Relaxed surfaces of SrNaCu2Sb2 (P-3m1)

Miller indices refer to the conventional cell with roughly a = 4.4 Å, c = 9.2 Å. A slab's termination, or an adsorbate's site, needn't be the most stable one. Unless it was free, the lattice is the bulk crystal's, which may come from another functional.

A (0001) slab (8 Cu, 4 Na, 8 Sb and 4 Sr atoms), relaxed in r2SCAN+rVV10:
24
Lattice="4.3662 0 0 0 7.5625 0 0 0 33.3814" pbc="T T F"
Na 0 0.019 8.072
Sb 0 2.536 9.836
Cu 0 5.041 9.884
Sb 2.183 6.284 9.856
Cu 2.183 1.265 9.952
Sr 0 0.013 12.217
Sr 2.183 3.768 12.193
Sb 2.183 1.26 14.527
Cu 0 2.518 14.547
Sb 0 5.04 14.497
Cu 2.183 6.298 14.532
Na 2.183 3.794 16.689
Na 0 7.55 16.693
Cu 2.183 1.263 18.834
Cu 0 5.045 18.85
Sb 0 2.521 18.854
Sb 2.183 6.303 18.884
Sr 0 0.014 21.188
Sr 2.183 3.769 21.164
Cu 0 2.516 23.429
Sb 2.183 1.245 23.546
Sb 0 5.059 23.526
Cu 2.183 6.303 23.498
Na 2.183 3.762 25.31

A (0001) slab (4 Cu, 2 Na, 4 Sb and 2 Sr atoms), relaxed in r2SCAN+rVV10 with the first 6 atoms held:
12
Lattice="4.3662 0 0 -2.1831 3.7812 0 0 0 31.2304" pbc="T T F"
Sr 0 0 12.195
Sb 2.183 1.26 14.511
Cu 0 2.521 14.54
Na 0 0 16.691
Cu 2.183 1.26 18.842
Sb 0 2.521 18.871
Na 0 0 8.132
Cu 2.183 1.26 9.893
Sb 0 2.521 9.851
Sr 0 0 21.234
Cu 0 2.521 23.488
Sb 2.183 1.26 23.574
